Relaxed structures: Immm RbO(001) on I-42d AgAlSe2(101)

3 cells of RbO(001) on 2 of AgAlSe2(101), with [010] along [010]; the film is strained by +0.4% and −0.1% in the plane and +0.0% along its normal. The learned potential PET-MAD placed the film on the substrate, for up to three pairs of terminations. DFT then relaxed up to 6 Å on each side of the interface, with the rest of the substrate held and the rest of the film rigid, and the same atoms of each slab alone.

The interface (16 Ag, 16 Al, 36 O, 36 Rb and 32 Se atoms), relaxed in r2SCAN+rVV10:
136
Lattice="5.9761 0 0 0 12.4091 0 0 0 56" pbc="T T F"
Se 3.868 2.917 6.691
Se 0.88 9.122 6.691
Ag 5.735 1.438 7.287
Ag 2.747 7.642 7.287
Ag 5.642 4.197 8.065
Ag 2.654 10.402 8.065
Se 1.631 0.427 8.552
Se 4.619 6.631 8.552
Al 3.069 2.38 8.836
Al 0.081 8.584 8.836
Se 1.736 4.245 9.614
Se 4.724 10.45 9.614
Al 2.989 6.187 10.259
Al 0.001 12.392 10.259
Se 4.474 1.778 10.714
Se 1.486 7.982 10.714
Ag 0 3.775 11.56
Ag 2.988 9.979 11.56
Se 4.264 5.686 12.214
Se 1.276 11.89 12.214
Ag 2.988 1.392 12.869
Ag 0 7.597 12.869
Se 1.494 3.408 13.715
Se 4.482 9.613 13.715
Al 2.988 5.214 14.178
Al 0 11.418 14.178
Se 4.7 0.92 14.833
Se 1.712 7.125 14.833
Al 0 2.831 15.488
Al 2.988 9.036 15.488
Se 4.482 4.637 15.951
Se 1.494 10.842 15.951
Ag 2.988 0.448 16.797
Ag 0 6.653 16.797
Se 1.276 2.359 17.452
Se 4.264 8.564 17.452
Ag 2.988 4.27 18.107
Ag 0 10.475 18.107
Se 4.482 0.082 18.952
Se 1.494 6.286 18.952
Al 0 1.887 19.416
Al 2.988 8.092 19.416
Se 4.7 3.798 20.07
Se 1.712 10.003 20.07
Al 0 5.709 20.725
Al 2.988 11.914 20.725
Se 1.494 1.311 21.189
Se 4.482 7.515 21.189
Ag 3.001 3.273 22.232
Ag 5.968 9.529 22.154
Se 1.262 5.273 22.693
Se 4.35 11.594 22.673
Ag 3.246 6.833 23.414
Ag 0.424 0.974 23.575
Se 1.801 9.031 24.008
Se 4.644 2.817 24.241
Al 3.072 11.036 24.625
Al 0.062 4.734 24.711
Al 2.32 2.468 24.915
Al 5.691 8.664 24.972
Se 4.746 6.589 25.531
Se 1.793 0.253 25.756
Se 4.726 10.364 26.178
Se 1.559 4.137 26.418
Rb 3.996 0.101 28.745
Rb 4.236 4.213 28.712
Rb 3.814 8.296 28.777
O 3.315 2.166 30.416
O 4.683 10.395 30.423
O 4.778 2.131 30.457
O 3.277 6.223 30.456
O 4.741 6.287 30.453
O 3.222 10.422 30.454
Rb 1.044 2.141 31.938
Rb 0.978 10.409 31.944
Rb 1.018 6.259 31.95
Rb 3.996 0.074 32.129
Rb 4.012 4.196 32.135
Rb 3.988 8.337 32.14
O 0.264 0.069 33.799
O 1.752 0.063 33.798
O 0.277 4.198 33.801
O 1.765 4.201 33.813
O 0.257 8.336 33.805
O 1.745 8.341 33.797
Rb 1.009 2.133 35.504
Rb 1.009 6.269 35.504
Rb 1.009 10.406 35.504
Rb 3.998 0.065 35.566
Rb 3.998 4.201 35.566
Rb 3.998 8.337 35.566
O 3.245 2.11 37.29
O 4.754 2.157 37.291
O 3.245 6.247 37.29
O 4.754 6.293 37.291
O 3.245 10.383 37.29
O 4.754 10.429 37.291
Rb 3.997 0.065 39.016
Rb 3.997 4.201 39.016
Rb 3.997 8.338 39.016
Rb 1.01 2.133 39.078
Rb 1.01 6.269 39.078
Rb 1.01 10.405 39.078
O 0.257 0.042 40.802
O 1.766 0.088 40.803
O 0.257 4.178 40.802
O 1.766 4.225 40.803
O 0.257 8.315 40.802
O 1.766 8.361 40.803
Rb 1.009 2.133 42.528
Rb 1.009 6.269 42.528
Rb 1.009 10.406 42.528
Rb 3.998 0.065 42.59
Rb 3.998 4.201 42.59
Rb 3.998 8.337 42.59
O 3.244 2.129 44.296
O 4.75 2.132 44.301
O 3.244 6.265 44.296
O 4.75 6.268 44.301
O 3.244 10.402 44.296
O 4.75 10.404 44.301
Rb 1.006 2.124 45.984
Rb 1.006 6.261 45.984
Rb 1.006 10.397 45.984
Rb 3.991 0.061 46.107
Rb 3.991 4.197 46.107
Rb 3.991 8.333 46.107
O 0.25 0.058 47.712
O 1.761 0.058 47.724
O 0.25 4.194 47.712
O 1.761 4.194 47.724
O 0.25 8.33 47.712
O 1.761 8.33 47.724
Rb 0.993 2.129 49.298
Rb 0.993 6.266 49.298
Rb 0.993 10.402 49.298

The strained slab of Immm RbO(001) alone (36 O and 36 Rb atoms), relaxed in r2SCAN+rVV10:
72
Lattice="5.9761 0 0 0 12.4091 0 0 0 33.6" pbc="T T F"
Rb 3.983 0.071 6.588
Rb 3.98 4.207 6.588
Rb 3.978 8.344 6.587
O 3.236 2.138 8.123
O 4.739 2.139 8.118
O 3.234 6.274 8.122
O 4.737 6.275 8.116
O 3.235 10.411 8.122
O 4.738 10.41 8.117
Rb 1 2.135 9.721
Rb 0.998 6.271 9.72
Rb 0.999 10.408 9.72
Rb 3.989 0.069 9.887
Rb 3.989 4.207 9.887
Rb 3.989 8.342 9.886
O 0.253 0.066 11.543
O 1.75 0.066 11.542
O 0.253 4.203 11.543
O 1.75 4.203 11.542
O 0.252 8.339 11.543
O 1.75 8.339 11.542
Rb 3.991 0.066 13.32
Rb 1.002 2.135 13.258
Rb 3.991 4.202 13.32
Rb 1.002 6.271 13.258
Rb 3.991 8.339 13.32
Rb 1.002 10.407 13.258
O 3.238 2.112 15.044
O 4.747 2.158 15.045
O 3.238 6.248 15.044
O 4.747 6.295 15.045
O 3.238 10.384 15.044
O 4.747 10.431 15.045
Rb 3.99 0.067 16.77
Rb 1.003 2.134 16.832
Rb 3.99 4.203 16.77
Rb 1.003 6.271 16.832
Rb 3.99 8.339 16.77
Rb 1.003 10.407 16.832
O 0.25 0.044 18.556
O 1.759 0.09 18.557
O 0.25 4.18 18.556
O 1.759 4.226 18.557
O 0.25 8.316 18.556
O 1.759 8.363 18.557
Rb 3.991 0.066 20.344
Rb 1.002 2.135 20.282
Rb 3.991 4.202 20.344
Rb 1.002 6.271 20.282
Rb 3.991 8.339 20.344
Rb 1.002 10.407 20.282
O 3.236 2.131 22.05
O 3.236 6.267 22.05
O 3.236 10.403 22.05
O 4.743 2.133 22.055
O 4.743 6.27 22.055
O 4.743 10.406 22.055
Rb 0.999 2.126 23.738
Rb 0.999 6.262 23.738
Rb 0.999 10.399 23.738
Rb 3.984 0.062 23.861
Rb 3.984 4.199 23.861
Rb 3.984 8.335 23.861
O 0.243 0.059 25.466
O 1.754 0.059 25.478
O 0.243 4.196 25.466
O 1.754 4.196 25.478
O 0.243 8.332 25.466
O 1.754 8.332 25.478
Rb 0.986 2.131 27.052
Rb 0.986 6.267 27.052
Rb 0.986 10.403 27.052

The interface (16 Ag, 16 Al, 36 O, 36 Rb and 32 Se atoms), relaxed in r2SCAN+rVV10:
136
Lattice="5.9761 0 0 0 12.4091 0 0 0 56" pbc="T T F"
Se 1.581 0.528 6.657
Se 4.569 6.733 6.657
Se 1.657 4.367 7.48
Se 4.645 10.572 7.48
Al 2.615 2.254 7.765
Al 5.603 8.458 7.765
Al 3.016 6.144 8.317
Al 0.028 12.348 8.317
Se 4.627 1.885 8.904
Se 1.639 8.09 8.904
Ag 0.173 3.979 9.609
Ag 3.161 10.183 9.609
Se 4.255 5.691 10.336
Se 1.267 11.896 10.336
Ag 3 1.404 10.923
Ag 0.012 7.609 10.923
Se 1.494 3.408 11.826
Se 4.482 9.613 11.826
Al 2.988 5.214 12.29
Al 0 11.418 12.29
Se 4.7 0.92 12.945
Se 1.712 7.125 12.945
Al 0 2.831 13.599
Al 2.988 9.036 13.599
Se 4.482 4.637 14.063
Se 1.494 10.842 14.063
Ag 2.988 0.448 14.909
Ag 0 6.653 14.909
Se 1.276 2.359 15.563
Se 4.264 8.564 15.563
Ag 2.988 4.27 16.218
Ag 0 10.475 16.218
Se 4.482 0.082 17.064
Se 1.494 6.286 17.064
Al 0 1.887 17.527
Al 2.988 8.092 17.527
Se 4.7 3.798 18.182
Se 1.712 10.003 18.182
Al 0 5.709 18.837
Al 2.988 11.914 18.837
Se 1.494 1.311 19.3
Se 4.482 7.515 19.3
Ag 2.988 3.326 20.146
Ag 0 9.531 20.146
Se 1.276 5.237 20.801
Se 4.264 11.442 20.801
Ag 2.993 7.132 21.443
Ag 0.02 0.932 21.467
Se 4.45 2.924 22.34
Se 1.514 9.156 22.301
Al 5.961 4.734 22.731
Al 2.996 10.97 22.759
Se 4.73 6.687 23.39
Se 1.7 0.461 23.472
Al 0.07 8.565 24.122
Al 3.01 2.342 24.197
Se 1.576 4.285 24.494
Se 4.624 10.506 24.496
Ag 5.577 0.539 25.019
Ag 2.712 6.638 24.973
Ag 5.64 3.314 25.735
Ag 2.862 9.368 25.805
Se 0.884 7.972 26.253
Se 3.761 1.848 26.387
Rb 0.098 5.766 28.847
Rb 0.4 1.626 28.884
Rb 5.936 9.963 28.887
O 0.926 3.737 30.502
O 5.424 3.685 30.462
O 5.32 7.841 30.492
O 0.821 7.861 30.453
O 0.897 11.96 30.528
O 5.394 12.036 30.518
Rb 3.16 3.729 32.01
Rb 3.087 7.869 32.008
Rb 3.14 12.01 32.032
Rb 0.15 1.665 32.217
Rb 0.134 5.784 32.193
Rb 0.13 9.91 32.212
O 2.393 1.673 33.867
O 3.883 1.671 33.881
O 2.377 5.8 33.862
O 3.867 5.808 33.86
O 2.373 9.938 33.874
O 3.862 9.933 33.866
Rb 0.137 1.668 35.635
Rb 3.125 3.737 35.573
Rb 0.137 5.805 35.635
Rb 3.125 7.873 35.573
Rb 0.137 9.941 35.635
Rb 3.125 12.01 35.573
O 5.361 3.714 37.359
O 0.893 3.76 37.36
O 0.893 7.897 37.36
O 5.361 7.85 37.359
O 0.893 12.033 37.36
O 5.361 11.987 37.359
Rb 0.137 1.669 39.085
Rb 3.125 3.736 39.147
Rb 0.137 5.805 39.085
Rb 3.125 7.873 39.147
Rb 0.137 9.941 39.085
Rb 3.125 12.009 39.147
O 2.373 1.646 40.871
O 3.881 1.692 40.872
O 2.373 5.782 40.871
O 3.881 5.829 40.872
O 2.373 9.918 40.871
O 3.881 9.965 40.872
Rb 3.125 3.737 42.597
Rb 3.125 7.873 42.597
Rb 3.125 12.01 42.597
Rb 0.137 1.668 42.659
Rb 0.137 5.805 42.659
Rb 0.137 9.941 42.659
O 0.889 3.736 44.37
O 5.359 3.733 44.365
O 0.889 7.872 44.37
O 5.359 7.869 44.365
O 0.889 12.008 44.37
O 5.359 12.006 44.365
Rb 3.122 3.728 46.053
Rb 3.122 7.865 46.053
Rb 3.122 12.001 46.053
Rb 0.13 1.664 46.176
Rb 0.13 5.801 46.176
Rb 0.13 9.937 46.176
O 2.366 1.661 47.782
O 3.876 1.661 47.793
O 2.366 5.798 47.782
O 3.876 5.798 47.793
O 2.366 9.934 47.782
O 3.876 9.934 47.793
Rb 3.108 3.733 49.367
Rb 3.108 7.869 49.367
Rb 3.108 12.006 49.367
